Relaxed crystal structures

Cr3BO6 (Pnma), relaxed in HSE06:
{"group": "Pnma", "cell": {"a": 9.869, "b": 8.38, "c": 4.412}, "sites": [["Cr", "4c", 0.0955, 0.25, 0.0239], ["Cr", "8d", 0.1282, 0.5696, 0.5018], ["B", "4c", 0.2787, 0.25, 0.5806], ["O", "4c", 0.2767, 0.25, 0.2536], ["O", "4c", 0.4184, 0.25, 0.7166], ["O", "8d", 0.0328, 0.082, 0.2683], ["O", "8d", 0.2112, 0.1098, 0.7289]]}

Cu11Mn13O32 (C2/m), relaxed in r2SCAN:
{"group": "C2/m", "cell": {"a": 10.459, "b": 5.755, "c": 19.026, "beta": 98}, "sites": [["Cu", "2a", 0, 0, 0], ["Cu", "4i", 0.1055, 0, 0.2883], ["Cu", "4i", 0.1543, 0, 0.4645], ["Cu", "4i", 0.3645, 0, 0.0338], ["Cu", "4i", 0.3702, 0, 0.624], ["Cu", "4i", 0.4202, 0, 0.2176], ["Mn", "2d", 0, 0.5, 0.5], ["Mn", "4i", 0.1087, 0, 0.8728], ["Mn", "4i", 0.2411, 0, 0.748], ["Mn", "8j", 0.141, 0.2456, 0.1261], ["Mn", "8j", 0.1202, 0.2499, 0.6239], ["O", "4i", 0.0893, 0, 0.1835], ["O", "4i", 0.0726, 0, 0.6852], ["O", "4i", 0.2, 0, 0.074], ["O", "4i", 0.1661, 0, 0.5683], ["O", "4i", 0.3098, 0, 0.9299], ["O", "4i", 0.3323, 0, 0.4378], ["O", "4i", 0.4041, 0, 0.8106], ["O", "4i", 0.4245, 0, 0.3204], ["O", "8j", 0.0455, 0.2746, 0.4335], ["O", "8j", 0.0282, 0.2293, 0.9261], ["O", "8j", 0.1894, 0.2223, 0.815], ["O", "8j", 0.2139, 0.2747, 0.3181]]}

Bi2FeO6 (C2), relaxed in r2SCAN:
{"group": "C2", "cell": {"a": 15.378, "b": 8.723, "c": 5.231, "beta": 88.05}, "sites": [["Bi", "2a", 0, 0.3806, 0], ["Bi", "4c", 0.1929, 0.8032, 0.0111], ["Bi", "2b", 0, 0.7281, 0.5], ["Bi", "4c", 0.351, 0.6374, 0.4913], ["Fe", "2a", 0, -0.0033, 0], ["Fe", "4c", 0.3382, -0.0034, 0.5259], ["O", "4c", 0.9341, 0.8575, 0.1681], ["O", "4c", 0.9528, 0.1565, 0.2041], ["O", "4c", 0.1017, 0.9731, 0.2647], ["O", "4c", 0.9314, 0.5222, 0.3238], ["O", "4c", 0.3003, 0.8383, 0.3208], ["O", "4c", 0.7777, 0.6302, 0.3227], ["O", "4c", 0.8873, 0.6294, 0.7468], ["O", "4c", 0.3808, 0.8316, 0.7273], ["O", "4c", 0.7324, 0.5058, 0.7371]]}

V9O22 (P21/m), relaxed in r2SCAN:
{"group": "P2_1/m", "cell": {"a": 10.133, "b": 3.579, "c": 21.421, "beta": 102.19}, "sites": [["V", "2e", 0.0349, 0.25, 0.4379], ["V", "2e", 0.0377, 0.25, 0.8688], ["V", "2e", 0.2008, 0.25, 0.1868], ["V", "2e", 0.1923, 0.25, 0.7525], ["V", "2e", 0.2265, 0.25, 0.5909], ["V", "2e", 0.3516, 0.25, 0.0719], ["V", "2e", 0.38, 0.25, 0.4722], ["V", "2e", 0.3862, 0.25, 0.9067], ["V", "2e", 0.5499, 0.25, 0.2174], ["O", "2e", -0.0002, 0.25, 0.5464], ["O", "2e", 0.0031, 0.25, 0.1556], ["O", "2e", 0.0349, 0.25, 0.7489], ["O", "2e", 0.0578, 0.25, 0.9428], ["O", "2e", 0.0605, 0.25, 0.3687], ["O", "2e", 0.194, 0.25, 0.0639], ["O", "2e", 0.209, 0.25, 0.4886], ["O", "2e", 0.211, 0.25, 0.8568], ["O", "2e", 0.2099, 0.25, 0.6726], ["O", "2e", 0.2311, 0.25, 0.2609], ["O", "2e", 0.3548, 0.25, 0.3982], ["O", "2e", 0.361, 0.25, 0.9798], ["O", "2e", 0.3727, 0.25, 0.1671], ["O", "2e", 0.3838, 0.25, 0.5951], ["O", "2e", 0.421, 0.25, 0.8017], ["O", "2e", 0.5248, 0.25, 0.2866], ["O", "2e", 0.5797, 0.25, 0.5043], ["O", "2e", 0.5855, 0.25, 0.1078], ["O", "2e", 0.5894, 0.25, 0.9249], ["O", "2e", 0.7504, 0.25, 0.2335], ["O", "2e", 0.83, 0.25, 0.4208], ["O", "2e", 0.8362, 0.25, 0.8363]]}
